Relaxed crystal structures

V5Sn3Sb (P63/mcm), relaxed in PBEsol:
{"group": "P6_3/mcm", "cell": {"a": 8.05, "c": 5.408}, "sites": [["V", "4d", "1/3", "2/3", 0], ["V", "6g", 0.2849, 0, 0.25], ["Sb", "2b", 0, 0, 0], ["Sn", "6g", 0.6132, 0, 0.25]]}
